Relaxed structures: P-3m1 CaI2(0001) on Fm-3m MgO(100)

6 cells of CaI2(0001) on 12 of MgO(100), with [11-20] along [011]; the film is strained by +4.0% and −2.8% in the plane and −0.9% along its normal. The learned potential PET-MAD placed the film on the substrate, for up to three pairs of terminations. DFT then relaxed up to 6 Å on each side of the interface, with the rest of the substrate held and the rest of the film rigid, and the same atoms of each slab alone.

The strained slab of P-3m1 CaI2(0001) alone (18 Ca and 36 I atoms), relaxed in r2SCAN+rVV10:
54
Lattice="-8.8772 0 0 -2.9591 -11.8363 0 0 0 30.72" pbc="T T F"
I -8.703 -9.997 6.685
I -4.264 -9.997 6.685
I -6.237 -6.052 6.685
I -1.798 -6.053 6.686
I -8.209 -2.106 6.684
I -3.772 -2.106 6.683
Ca -10.963 -11.333 8.441
Ca -6.524 -11.333 8.441
Ca -8.498 -7.388 8.443
Ca -4.06 -7.387 8.444
Ca -6.032 -3.442 8.441
Ca -1.593 -3.441 8.441
I -10.756 -8.722 10.205
I -6.318 -8.723 10.205
I -8.29 -4.776 10.204
I -3.852 -4.776 10.204
I -5.824 -0.831 10.203
I -1.385 -0.831 10.204
I -8.444 -10.138 13.596
I -4.006 -10.138 13.596
I -10.417 -6.192 13.596
I -5.979 -6.192 13.596
I -7.951 -2.247 13.596
I -3.513 -2.247 13.596
Ca -10.714 -11.466 15.359
Ca -6.275 -11.466 15.359
Ca -8.248 -7.521 15.359
Ca -3.809 -7.521 15.359
Ca -5.782 -3.575 15.359
Ca -1.343 -3.575 15.359
I -10.519 -8.85 17.122
I -6.081 -8.85 17.122
I -8.053 -4.904 17.122
I -3.615 -4.904 17.122
I -5.587 -0.959 17.122
I -1.149 -0.959 17.122
I -8.223 -10.252 20.523
I -3.785 -10.252 20.523
I -10.196 -6.306 20.523
I -5.757 -6.306 20.523
I -7.73 -2.361 20.523
I -3.292 -2.361 20.523
Ca -10.481 -11.587 22.28
Ca -6.043 -11.587 22.28
Ca -8.015 -7.641 22.28
Ca -3.577 -7.641 22.28
Ca -5.55 -3.696 22.28
Ca -1.111 -3.696 22.28
I -10.279 -8.977 24.037
I -5.84 -8.977 24.037
I -7.813 -5.032 24.037
I -3.374 -5.032 24.037
I -5.347 -1.087 24.037
I -0.908 -1.087 24.037
